Relaxed surfaces of WB (I41/amd)

Miller indices refer to the conventional cell with roughly a = 3.1 Å, c = 16.9 Å. A slab's termination, or an adsorbate's site, needn't be the most stable one. Unless it was free, the lattice is the bulk crystal's, which may come from another functional.

A (100) slab (24 B and 24 W atoms), relaxed in RPBE:
48
Lattice="3.1561 0 0 0 17.0458 0 0 0 22.6302" pbc="T T F"
B 2.367 8.061 7.338
B 0.789 8.985 7.338
B 0.789 3.8 7.415
B 2.367 13.246 7.415
W 0.789 1.237 7.493
W 2.367 5.507 7.533
W 0.789 11.539 7.533
W 2.367 15.809 7.493
B 2.367 0.549 8.911
W 2.367 3.019 8.93
W 0.789 7.294 8.922
W 2.367 9.751 8.922
W 0.789 14.027 8.93
B 0.789 16.497 8.911
B 0.789 4.794 8.958
B 2.367 12.251 8.958
W 0.789 1.225 10.524
B 0.789 3.721 10.534
W 2.367 5.504 10.537
B 2.367 7.996 10.514
B 0.789 9.049 10.514
W 0.789 11.541 10.537
B 2.367 13.325 10.534
W 2.367 15.821 10.524
B 2.367 0.527 12.116
W 2.367 3.018 12.093
B 0.789 4.802 12.096
W 0.789 7.298 12.106
W 2.367 9.748 12.106
B 2.367 12.243 12.096
W 0.789 14.027 12.093
B 0.789 16.519 12.116
W 0.789 1.228 13.708
B 0.789 3.728 13.672
W 2.367 5.504 13.7
B 2.367 7.974 13.719
B 0.789 9.072 13.719
W 0.789 11.542 13.7
B 2.367 13.317 13.672
W 2.367 15.817 13.708
W 2.367 3.016 15.097
W 0.789 7.286 15.137
W 2.367 9.76 15.137
W 0.789 14.03 15.097
B 0.789 4.723 15.216
B 2.367 12.323 15.216
B 2.367 0.462 15.292
B 0.789 16.583 15.292

A (100) slab with H added as an adsorbate (48 B, 1 H and 48 W atoms), relaxed in RPBE with the first 48 atoms held:
97
Lattice="6.3122 0 0 0 17.0458 0 0 0 22.6302" pbc="T T F"
B 2.367 8.061 6.088
B 5.523 8.061 6.088
B 0.789 8.985 6.088
B 3.945 8.985 6.088
W 0.789 1.237 6.243
W 3.945 1.237 6.243
B 0.789 3.8 6.165
B 3.945 3.8 6.165
B 2.367 13.246 6.165
B 5.523 13.246 6.165
W 2.367 15.809 6.243
W 5.523 15.809 6.243
W 2.367 5.507 6.283
W 5.523 5.507 6.283
W 0.789 11.539 6.283
W 3.945 11.539 6.283
B 2.367 0.549 7.661
B 5.523 0.549 7.661
W 2.367 3.019 7.68
W 5.523 3.019 7.68
B 0.789 4.794 7.708
B 3.945 4.794 7.708
W 0.789 7.294 7.672
W 3.945 7.294 7.672
W 2.367 9.751 7.672
W 5.523 9.751 7.672
B 2.367 12.251 7.708
B 5.523 12.251 7.708
W 0.789 14.027 7.68
W 3.945 14.027 7.68
B 0.789 16.497 7.661
B 3.945 16.497 7.661
W 0.789 1.225 9.274
W 3.945 1.225 9.274
B 0.789 3.721 9.284
B 3.945 3.721 9.284
W 2.367 5.504 9.287
W 5.523 5.504 9.287
B 2.367 7.996 9.264
B 5.523 7.996 9.264
B 0.789 9.049 9.264
B 3.945 9.049 9.264
W 0.789 11.541 9.287
W 3.945 11.541 9.287
B 2.367 13.325 9.284
B 5.523 13.325 9.284
W 2.367 15.821 9.274
W 5.523 15.821 9.274
B 0.789 4.79 10.844
B 3.945 4.79 10.844
B 2.367 12.246 10.849
B 5.523 12.25 10.85
B 2.367 0.528 10.879
B 5.523 0.523 10.86
W 2.367 3.012 10.865
W 5.523 3.017 10.852
W 0.789 7.3 10.857
W 3.945 7.3 10.857
W 2.367 9.745 10.859
W 5.523 9.747 10.859
W 0.802 14.03 10.854
W 3.932 14.03 10.854
B 0.793 16.515 10.861
B 3.941 16.515 10.861
B 0.794 3.727 12.436
B 3.941 3.727 12.436
W 2.367 5.503 12.426
W 5.523 5.497 12.434
W 0.789 11.54 12.445
W 3.945 11.54 12.445
B 2.367 13.309 12.434
B 5.523 13.317 12.431
W 5.523 15.808 12.433
W 0.767 1.22 12.453
W 3.967 1.22 12.453
B 2.367 7.974 12.475
B 5.523 7.971 12.477
B 0.79 9.068 12.476
B 3.944 9.068 12.476
W 2.367 15.828 12.487
W 2.367 3.026 13.88
W 5.523 3.036 13.856
W 0.791 7.269 13.889
W 3.943 7.269 13.889
W 2.367 9.767 13.889
W 5.523 9.759 13.89
W 0.792 14.018 13.857
W 3.943 14.018 13.857
B 0.786 4.753 13.965
B 3.948 4.753 13.965
B 2.367 12.302 13.974
B 5.523 12.31 13.973
B 0.76 16.553 14.023
B 3.974 16.553 14.023
B 5.523 0.404 14.057
B 2.367 0.532 14.104
H 2.367 1.307 15.128

A (100) slab with H added as an adsorbate (48 B, 1 H and 48 W atoms), relaxed in RPBE with the first 48 atoms held:
97
Lattice="6.3122 0 0 0 17.0458 0 0 0 22.6302" pbc="T T F"
B 2.367 8.061 6.088
B 5.523 8.061 6.088
B 0.789 8.985 6.088
B 3.945 8.985 6.088
W 0.789 1.237 6.243
W 3.945 1.237 6.243
B 0.789 3.8 6.165
B 3.945 3.8 6.165
B 2.367 13.246 6.165
B 5.523 13.246 6.165
W 2.367 15.809 6.243
W 5.523 15.809 6.243
W 2.367 5.507 6.283
W 5.523 5.507 6.283
W 0.789 11.539 6.283
W 3.945 11.539 6.283
B 2.367 0.549 7.661
B 5.523 0.549 7.661
W 2.367 3.019 7.68
W 5.523 3.019 7.68
B 0.789 4.794 7.708
B 3.945 4.794 7.708
W 0.789 7.294 7.672
W 3.945 7.294 7.672
W 2.367 9.751 7.672
W 5.523 9.751 7.672
B 2.367 12.251 7.708
B 5.523 12.251 7.708
W 0.789 14.027 7.68
W 3.945 14.027 7.68
B 0.789 16.497 7.661
B 3.945 16.497 7.661
W 0.789 1.225 9.274
W 3.945 1.225 9.274
B 0.789 3.721 9.284
B 3.945 3.721 9.284
W 2.367 5.504 9.287
W 5.523 5.504 9.287
B 2.367 7.996 9.264
B 5.523 7.996 9.264
B 0.789 9.049 9.264
B 3.945 9.049 9.264
W 0.789 11.541 9.287
W 3.945 11.541 9.287
B 2.367 13.325 9.284
B 5.523 13.325 9.284
W 2.367 15.821 9.274
W 5.523 15.821 9.274
W 2.365 3.017 10.848
W 5.525 3.017 10.848
B 0.789 4.797 10.846
B 3.945 4.793 10.842
B 2.369 12.248 10.847
B 5.521 12.248 10.847
W 0.789 14.029 10.847
W 3.945 14.026 10.849
B 2.368 0.529 10.868
B 5.522 0.529 10.868
W 0.789 7.298 10.863
W 3.945 7.3 10.861
W 2.371 9.747 10.862
W 5.519 9.747 10.862
B 0.789 16.519 10.867
B 3.945 16.519 10.869
B 0.789 3.741 12.43
B 3.945 3.728 12.425
W 2.374 5.502 12.437
W 5.517 5.502 12.437
W 0.789 11.548 12.438
B 2.367 13.315 12.427
B 5.523 13.315 12.427
W 0.789 1.227 12.463
W 3.945 1.228 12.464
B 2.364 7.971 12.487
B 5.526 7.971 12.487
B 0.789 9.061 12.461
B 3.945 9.06 12.484
W 3.945 11.538 12.452
W 2.367 15.821 12.461
W 5.523 15.821 12.461
W 2.364 3.02 13.849
W 5.526 3.02 13.849
W 0.789 14.032 13.849
W 3.945 14.033 13.848
W 0.789 7.254 13.903
W 3.945 7.256 13.89
W 2.36 9.775 13.896
W 5.53 9.775 13.896
B 2.367 0.461 14.047
B 5.523 0.461 14.047
B 3.945 4.726 13.972
B 0.789 4.759 13.973
B 2.365 12.32 13.976
B 5.525 12.32 13.976
B 0.789 16.586 14.049
B 3.945 16.587 14.048
H 0.789 8.97 14.994

A (100) slab with H added as an adsorbate (48 B, 1 H and 48 W atoms), relaxed in RPBE with the first 48 atoms held:
97
Lattice="6.3122 0 0 0 17.0458 0 0 0 22.6302" pbc="T T F"
B 2.367 8.061 6.088
B 5.523 8.061 6.088
B 0.789 8.985 6.088
B 3.945 8.985 6.088
W 0.789 1.237 6.243
W 3.945 1.237 6.243
B 0.789 3.8 6.165
B 3.945 3.8 6.165
B 2.367 13.246 6.165
B 5.523 13.246 6.165
W 2.367 15.809 6.243
W 5.523 15.809 6.243
W 2.367 5.507 6.283
W 5.523 5.507 6.283
W 0.789 11.539 6.283
W 3.945 11.539 6.283
B 2.367 0.549 7.661
B 5.523 0.549 7.661
W 2.367 3.019 7.68
W 5.523 3.019 7.68
B 0.789 4.794 7.708
B 3.945 4.794 7.708
W 0.789 7.294 7.672
W 3.945 7.294 7.672
W 2.367 9.751 7.672
W 5.523 9.751 7.672
B 2.367 12.251 7.708
B 5.523 12.251 7.708
W 0.789 14.027 7.68
W 3.945 14.027 7.68
B 0.789 16.497 7.661
B 3.945 16.497 7.661
W 0.789 1.225 9.274
W 3.945 1.225 9.274
B 0.789 3.721 9.284
B 3.945 3.721 9.284
W 2.367 5.504 9.287
W 5.523 5.504 9.287
B 2.367 7.996 9.264
B 5.523 7.996 9.264
B 0.789 9.049 9.264
B 3.945 9.049 9.264
W 0.789 11.541 9.287
W 3.945 11.541 9.287
B 2.367 13.325 9.284
B 5.523 13.325 9.284
W 2.367 15.821 9.274
W 5.523 15.821 9.274
W 2.367 3.017 10.845
W 5.523 3.017 10.845
B 0.789 4.797 10.849
B 3.945 4.798 10.841
B 2.376 12.248 10.845
B 5.514 12.248 10.845
W 0.789 14.031 10.842
W 3.945 14.025 10.848
B 2.367 0.527 10.867
B 5.523 0.527 10.867
W 0.789 7.301 10.859
W 3.945 7.299 10.864
W 2.368 9.746 10.865
W 5.522 9.746 10.865
B 0.789 16.518 10.866
B 3.945 16.518 10.868
B 0.789 3.732 12.427
B 3.945 3.725 12.419
W 2.372 5.503 12.441
W 5.518 5.503 12.441
W 0.789 11.563 12.399
B 2.371 13.315 12.422
B 5.519 13.315 12.422
W 0.789 1.227 12.459
W 3.945 1.226 12.462
B 2.362 7.986 12.489
B 5.529 7.986 12.489
B 0.789 9.056 12.484
B 3.945 9.061 12.466
W 3.945 11.519 12.469
W 2.366 15.819 12.461
W 5.524 15.819 12.461
W 2.37 3.015 13.847
W 5.52 3.015 13.847
W 0.789 14.024 13.844
W 3.945 14.029 13.846
W 0.789 7.2 13.875
W 3.945 7.309 13.892
W 2.323 9.791 13.927
W 5.567 9.791 13.927
B 2.366 0.46 14.044
B 5.524 0.46 14.044
B 0.789 4.73 13.979
B 3.945 4.718 13.964
B 2.36 12.314 13.973
B 5.53 12.314 13.973
B 0.789 16.588 14.042
B 3.945 16.582 14.044
H 0.789 9.988 15.075

A (100) slab with H added as an adsorbate (48 B, 1 H and 48 W atoms), relaxed in RPBE with the first 48 atoms held:
97
Lattice="6.3122 0 0 0 17.0458 0 0 0 22.6302" pbc="T T F"
B 2.367 8.061 6.088
B 5.523 8.061 6.088
B 0.789 8.985 6.088
B 3.945 8.985 6.088
W 0.789 1.237 6.243
W 3.945 1.237 6.243
B 0.789 3.8 6.165
B 3.945 3.8 6.165
B 2.367 13.246 6.165
B 5.523 13.246 6.165
W 2.367 15.809 6.243
W 5.523 15.809 6.243
W 2.367 5.507 6.283
W 5.523 5.507 6.283
W 0.789 11.539 6.283
W 3.945 11.539 6.283
B 2.367 0.549 7.661
B 5.523 0.549 7.661
W 2.367 3.019 7.68
W 5.523 3.019 7.68
B 0.789 4.794 7.708
B 3.945 4.794 7.708
W 0.789 7.294 7.672
W 3.945 7.294 7.672
W 2.367 9.751 7.672
W 5.523 9.751 7.672
B 2.367 12.251 7.708
B 5.523 12.251 7.708
W 0.789 14.027 7.68
W 3.945 14.027 7.68
B 0.789 16.497 7.661
B 3.945 16.497 7.661
W 0.789 1.225 9.274
W 3.945 1.225 9.274
B 0.789 3.721 9.284
B 3.945 3.721 9.284
W 2.367 5.504 9.287
W 5.523 5.504 9.287
B 2.367 7.996 9.264
B 5.523 7.996 9.264
B 0.789 9.049 9.264
B 3.945 9.049 9.264
W 0.789 11.541 9.287
W 3.945 11.541 9.287
B 2.367 13.325 9.284
B 5.523 13.325 9.284
W 2.367 15.821 9.274
W 5.523 15.821 9.274
W 2.369 3.018 10.843
W 5.521 3.018 10.843
B 0.789 4.802 10.85
B 3.945 4.799 10.85
B 2.368 12.255 10.838
B 5.523 12.255 10.838
W 0.789 14.036 10.83
W 3.945 14.031 10.848
B 2.369 0.513 10.878
B 5.521 0.513 10.878
W 0.789 7.3 10.858
W 3.945 7.301 10.859
W 2.366 9.749 10.857
W 5.524 9.749 10.857
B 0.789 16.508 10.873
B 3.945 16.506 10.885
W 0.789 1.243 12.446
B 0.789 3.74 12.418
B 3.945 3.73 12.42
W 0.789 11.552 12.421
W 3.945 11.555 12.433
B 2.36 13.327 12.425
B 5.53 13.327 12.425
W 3.945 1.215 12.478
W 2.369 5.51 12.45
W 5.521 5.51 12.45
B 2.366 7.982 12.472
B 5.524 7.982 12.472
B 0.789 9.076 12.473
B 3.945 9.082 12.473
W 2.35 15.799 12.492
W 5.541 15.799 12.492
W 2.366 3.017 13.84
W 5.525 3.017 13.84
W 0.789 7.279 13.885
W 3.945 7.294 13.886
W 2.364 9.772 13.887
W 5.526 9.772 13.887
B 2.382 12.298 13.947
B 5.508 12.298 13.947
W 3.945 14.021 13.858
B 0.789 4.728 13.972
B 3.945 4.721 13.971
W 0.789 13.963 13.976
B 0.789 16.637 14.033
B 2.361 0.457 14.052
B 5.529 0.457 14.052
B 3.945 16.573 14.052
H 0.789 14.359 15.677

A (100) slab with OH added as an adsorbate (48 B, 1 H, 1 O and 48 W atoms), relaxed in RPBE with the first 48 atoms held:
98
Lattice="6.3122 0 0 0 17.0458 0 0 0 22.6302" pbc="T T F"
B 2.367 8.061 6.088
B 5.523 8.061 6.088
B 0.789 8.985 6.088
B 3.945 8.985 6.088
W 0.789 1.237 6.243
W 3.945 1.237 6.243
B 0.789 3.8 6.165
B 3.945 3.8 6.165
B 2.367 13.246 6.165
B 5.523 13.246 6.165
W 2.367 15.809 6.243
W 5.523 15.809 6.243
W 2.367 5.507 6.283
W 5.523 5.507 6.283
W 0.789 11.539 6.283
W 3.945 11.539 6.283
B 2.367 0.549 7.661
B 5.523 0.549 7.661
W 2.367 3.019 7.68
W 5.523 3.019 7.68
B 0.789 4.794 7.708
B 3.945 4.794 7.708
W 0.789 7.294 7.672
W 3.945 7.294 7.672
W 2.367 9.751 7.672
W 5.523 9.751 7.672
B 2.367 12.251 7.708
B 5.523 12.251 7.708
W 0.789 14.027 7.68
W 3.945 14.027 7.68
B 0.789 16.497 7.661
B 3.945 16.497 7.661
W 0.789 1.225 9.274
W 3.945 1.225 9.274
B 0.789 3.721 9.284
B 3.945 3.721 9.284
W 2.367 5.504 9.287
W 5.523 5.504 9.287
B 2.367 7.996 9.264
B 5.523 7.996 9.264
B 0.789 9.049 9.264
B 3.945 9.049 9.264
W 0.789 11.541 9.287
W 3.945 11.541 9.287
B 2.367 13.325 9.284
B 5.523 13.325 9.284
W 2.367 15.821 9.274
W 5.523 15.821 9.274
W 2.368 3.016 10.844
W 5.522 3.016 10.844
B 0.789 4.798 10.85
B 3.945 4.797 10.837
B 2.381 12.249 10.844
B 5.509 12.249 10.844
W 0.789 14.031 10.847
W 3.945 14.025 10.847
B 2.368 0.526 10.866
B 5.522 0.526 10.866
W 0.789 7.305 10.861
W 3.945 7.303 10.865
W 2.365 9.746 10.868
W 5.525 9.746 10.868
B 0.789 16.517 10.864
B 3.945 16.516 10.867
B 0.789 3.73 12.425
B 3.945 3.722 12.417
W 2.376 5.501 12.439
W 5.514 5.501 12.439
W 0.789 11.57 12.371
B 2.374 13.315 12.421
B 5.517 13.315 12.421
W 0.789 1.224 12.454
W 3.945 1.223 12.463
B 2.364 8.006 12.497
B 5.526 8.006 12.497
B 0.789 9.054 12.494
B 3.945 9.082 12.469
W 3.945 11.512 12.473
W 2.366 15.817 12.458
W 5.525 15.817 12.458
W 2.371 3.013 13.843
W 5.519 3.013 13.843
W 0.789 14.013 13.846
W 3.945 14.034 13.844
W 0.789 7.171 13.862
W 3.945 7.334 13.889
B 2.364 0.457 14.043
B 5.526 0.457 14.043
B 0.789 4.725 13.979
B 3.945 4.715 13.963
W 2.282 9.799 13.971
W 5.608 9.799 13.971
B 2.361 12.318 13.969
B 5.529 12.318 13.969
B 0.789 16.587 14.038
B 3.945 16.574 14.041
O 0.789 10.122 15.483
H 0.789 11.065 15.75

A (100) slab with OH added as an adsorbate (48 B, 1 H, 1 O and 48 W atoms), relaxed in RPBE with the first 48 atoms held:
98
Lattice="6.3122 0 0 0 17.0458 0 0 0 22.6302" pbc="T T F"
B 2.367 8.061 6.088
B 5.523 8.061 6.088
B 0.789 8.985 6.088
B 3.945 8.985 6.088
W 0.789 1.237 6.243
W 3.945 1.237 6.243
B 0.789 3.8 6.165
B 3.945 3.8 6.165
B 2.367 13.246 6.165
B 5.523 13.246 6.165
W 2.367 15.809 6.243
W 5.523 15.809 6.243
W 2.367 5.507 6.283
W 5.523 5.507 6.283
W 0.789 11.539 6.283
W 3.945 11.539 6.283
B 2.367 0.549 7.661
B 5.523 0.549 7.661
W 2.367 3.019 7.68
W 5.523 3.019 7.68
B 0.789 4.794 7.708
B 3.945 4.794 7.708
W 0.789 7.294 7.672
W 3.945 7.294 7.672
W 2.367 9.751 7.672
W 5.523 9.751 7.672
B 2.367 12.251 7.708
B 5.523 12.251 7.708
W 0.789 14.027 7.68
W 3.945 14.027 7.68
B 0.789 16.497 7.661
B 3.945 16.497 7.661
W 0.789 1.225 9.274
W 3.945 1.225 9.274
B 0.789 3.721 9.284
B 3.945 3.721 9.284
W 2.367 5.504 9.287
W 5.523 5.504 9.287
B 2.367 7.996 9.264
B 5.523 7.996 9.264
B 0.789 9.049 9.264
B 3.945 9.049 9.264
W 0.789 11.541 9.287
W 3.945 11.541 9.287
B 2.367 13.325 9.284
B 5.523 13.325 9.284
W 2.367 15.821 9.274
W 5.523 15.821 9.274
B 0.789 4.792 10.841
B 3.945 4.792 10.841
B 5.523 12.244 10.849
B 2.367 12.252 10.85
B 2.369 0.531 10.868
B 5.52 0.528 10.884
W 2.369 3.011 10.86
W 5.52 3.013 10.868
W 0.788 7.302 10.856
W 3.947 7.302 10.856
W 2.367 9.746 10.859
W 5.523 9.745 10.859
W 0.774 14.031 10.856
W 3.958 14.03 10.855
B 0.784 16.516 10.857
B 3.949 16.518 10.861
W 0.797 1.225 12.444
B 0.787 3.733 12.434
B 3.948 3.731 12.437
W 2.368 5.5 12.424
W 5.524 5.503 12.423
W 0.79 11.54 12.441
W 3.944 11.54 12.442
B 2.367 13.317 12.43
B 5.522 13.302 12.437
W 2.366 15.818 12.436
W 3.937 1.224 12.474
B 2.368 7.971 12.478
B 5.524 7.976 12.477
B 0.788 9.068 12.477
B 3.947 9.068 12.477
W 5.523 15.819 12.479
W 2.366 3.038 13.855
W 5.531 3.035 13.893
W 0.787 7.269 13.889
W 3.949 7.267 13.889
W 2.367 9.759 13.89
W 5.523 9.771 13.89
W 0.786 14.009 13.857
W 3.945 14.011 13.857
B 0.799 4.765 13.964
B 3.943 4.755 13.964
B 2.367 12.311 13.971
B 5.522 12.289 13.977
B 0.821 16.54 14.005
B 3.901 16.54 14.007
B 2.349 0.424 14.065
B 5.512 0.457 14.188
O 5.543 1.344 15.403
H 0.124 1.27 15.799

A (100) slab with OH added as an adsorbate (48 B, 1 H, 1 O and 48 W atoms), relaxed in RPBE with the first 48 atoms held:
98
Lattice="6.3122 0 0 0 17.0458 0 0 0 22.6302" pbc="T T F"
B 2.367 8.061 6.088
B 5.523 8.061 6.088
B 0.789 8.985 6.088
B 3.945 8.985 6.088
W 0.789 1.237 6.243
W 3.945 1.237 6.243
B 0.789 3.8 6.165
B 3.945 3.8 6.165
B 2.367 13.246 6.165
B 5.523 13.246 6.165
W 2.367 15.809 6.243
W 5.523 15.809 6.243
W 2.367 5.507 6.283
W 5.523 5.507 6.283
W 0.789 11.539 6.283
W 3.945 11.539 6.283
B 2.367 0.549 7.661
B 5.523 0.549 7.661
W 2.367 3.019 7.68
W 5.523 3.019 7.68
B 0.789 4.794 7.708
B 3.945 4.794 7.708
W 0.789 7.294 7.672
W 3.945 7.294 7.672
W 2.367 9.751 7.672
W 5.523 9.751 7.672
B 2.367 12.251 7.708
B 5.523 12.251 7.708
W 0.789 14.027 7.68
W 3.945 14.027 7.68
B 0.789 16.497 7.661
B 3.945 16.497 7.661
W 0.789 1.225 9.274
W 3.945 1.225 9.274
B 0.789 3.721 9.284
B 3.945 3.721 9.284
W 2.367 5.504 9.287
W 5.523 5.504 9.287
B 2.367 7.996 9.264
B 5.523 7.996 9.264
B 0.789 9.049 9.264
B 3.945 9.049 9.264
W 0.789 11.541 9.287
W 3.945 11.541 9.287
B 2.367 13.325 9.284
B 5.523 13.325 9.284
W 2.367 15.821 9.274
W 5.523 15.821 9.274
B 2.367 12.247 10.846
B 5.523 12.247 10.846
W 0.789 14.027 10.849
W 3.945 14.028 10.843
B 2.366 0.525 10.862
B 5.525 0.525 10.862
W 2.372 3.027 10.854
W 5.518 3.027 10.854
B 0.789 4.804 10.854
B 3.945 4.812 10.867
W 0.789 7.306 10.881
W 3.945 7.295 10.855
W 2.377 9.748 10.851
W 5.514 9.748 10.851
B 0.789 16.514 10.865
B 3.945 16.516 10.863
W 0.789 1.22 12.449
W 3.945 1.219 12.445
B 0.789 3.707 12.397
B 3.945 3.757 12.437
W 0.789 11.531 12.437
W 3.945 11.547 12.444
B 2.366 13.314 12.422
B 5.524 13.314 12.422
W 2.357 5.516 12.475
W 5.533 5.516 12.475
B 2.35 7.968 12.48
B 5.54 7.968 12.48
B 3.945 9.047 12.461
B 0.789 9.057 12.471
W 2.368 15.819 12.46
W 5.522 15.819 12.46
W 2.369 3.005 13.844
W 5.521 3.005 13.844
W 0.789 14.024 13.845
W 3.945 14.03 13.844
B 0.789 4.611 13.938
W 3.945 7.267 13.882
W 2.374 9.764 13.866
W 5.516 9.764 13.866
B 2.363 0.466 14.038
B 5.527 0.466 14.038
B 3.945 4.745 14.007
B 2.367 12.318 13.97
B 5.523 12.318 13.97
B 0.789 16.583 14.04
B 3.945 16.588 14.041
W 0.789 7.325 14.138
O 0.789 6.886 15.988
H 0.789 5.961 16.291
